Relaxed structures: Fm-3m SrF2(111) on P63mc CuI(10-10)

2 cells of SrF2(111) on 1 of CuI(10-10), with [10-1] along [1-210]; the film is strained by +3.3% and −1.5% in the plane and −0.6% along its normal. The learned potential PET-MAD placed the film on the substrate, for up to three pairs of terminations. DFT then relaxed up to 6 Å on each side of the interface, with the rest of the substrate held and the rest of the film rigid, and the same atoms of each slab alone.

The interface (10 Cu, 24 F, 10 I and 12 Sr atoms), relaxed in r2SCAN+rVV10:
56
Lattice="4.2159 0 0 0 6.9639 0 0 0 50.4" pbc="T T F"
I 4.066 4.54 7.082
I 1.643 1.147 8.345
Cu 1.963 3.825 8.357
Cu 3.689 6.647 8.405
Cu 2.182 0.07 10.619
I 2.102 4.436 10.867
I 0 0.901 12.028
Cu 0 3.484 12.028
Cu 0 0.002 14.462
I 0 4.383 14.462
I 2.108 0.901 15.679
Cu 2.108 3.484 15.679
Cu 2.108 0.002 18.113
I 2.108 4.383 18.113
I 4.215 0.93 19.28
Cu 0 3.517 19.361
Cu 4.208 0.069 21.699
I 4.209 4.436 21.816
I 2.101 0.918 22.903
Cu 2.101 3.476 22.9
F 2.096 3.878 24.98
F 4.204 0.3 25.466
Sr 4.203 2.647 25.931
Sr 2.095 6.176 25.976
F 2.095 1.632 26.772
F 4.203 4.923 26.783
F 4.202 2.638 28.424
F 2.094 6.14 28.421
Sr 2.094 1.514 29.241
Sr 4.202 4.983 29.242
F 4.202 0.365 30.063
F 2.094 3.847 30.063
F 2.095 1.485 31.733
F 4.202 4.967 31.733
Sr 4.202 0.344 32.556
Sr 2.094 3.826 32.556
F 4.202 2.686 33.377
F 2.094 6.168 33.377
F 4.202 0.325 35.047
F 2.095 3.807 35.047
Sr 4.202 2.666 35.87
Sr 2.094 6.147 35.87
F 2.094 1.525 36.692
F 4.202 5.007 36.692
F 4.202 2.646 38.362
F 2.095 6.128 38.362
Sr 2.09 1.505 39.186
Sr 4.198 4.987 39.186
F 4.203 0.363 40.014
F 2.095 3.845 40.014
F 2.097 1.469 41.654
F 4.205 4.951 41.654
Sr 4.204 0.328 42.48
Sr 2.096 3.81 42.48
F 4.206 2.655 43.279
F 2.098 6.137 43.279

The slab of P63mc CuI(10-10) alone (10 Cu and 10 I atoms), relaxed in r2SCAN+rVV10:
20
Lattice="4.2159 0 0 0 6.9639 0 0 0 30.24" pbc="T T F"
I 4.066 4.54 7.127
I 1.643 1.147 8.39
Cu 1.963 3.825 8.402
Cu 3.689 6.647 8.451
Cu 2.182 0.07 10.665
I 2.102 4.436 10.913
I 0 0.901 12.074
Cu 0 3.484 12.074
Cu 0 0.002 14.508
I 0 4.383 14.508
I 2.108 0.901 15.725
Cu 2.108 3.484 15.725
Cu 2.108 0.002 18.159
I 2.108 4.383 18.159
I 0.001 0.952 19.323
Cu 4.15 3.545 19.573
Cu 0.178 0.34 21.824
Cu 2.647 3.156 21.819
I 0.475 4.622 21.843
I 2.284 1.033 23.113

The strained slab of Fm-3m SrF2(111) alone (24 F and 12 Sr atoms), relaxed in r2SCAN+rVV10:
36
Lattice="4.2159 0 0 0 6.9639 0 0 0 32" pbc="T T F"
F 4.195 0.4 6.933
F 2.088 3.886 6.932
Sr 4.195 2.73 7.733
Sr 2.087 6.212 7.732
F 2.088 1.589 8.559
F 4.195 5.068 8.561
F 4.194 2.694 10.198
F 2.088 6.178 10.197
Sr 2.085 1.552 11.027
Sr 4.191 5.033 11.028
F 4.194 0.412 11.852
F 2.086 3.894 11.852
F 2.087 1.533 13.522
F 4.195 5.015 13.522
Sr 4.194 0.391 14.345
Sr 2.087 3.873 14.345
F 4.194 2.733 15.166
F 2.086 6.215 15.166
F 4.195 0.372 16.836
F 2.087 3.854 16.836
Sr 4.194 2.713 17.659
Sr 2.087 6.195 17.659
F 2.086 1.573 18.481
F 4.194 5.055 18.481
F 4.195 2.693 20.151
F 2.087 6.175 20.151
Sr 2.083 1.552 20.975
Sr 4.191 5.034 20.975
F 4.195 0.411 21.803
F 2.087 3.893 21.803
F 2.09 1.517 23.443
F 4.198 4.999 23.443
Sr 4.196 0.376 24.269
Sr 2.088 3.858 24.269
F 4.199 2.703 25.068
F 2.091 6.185 25.068
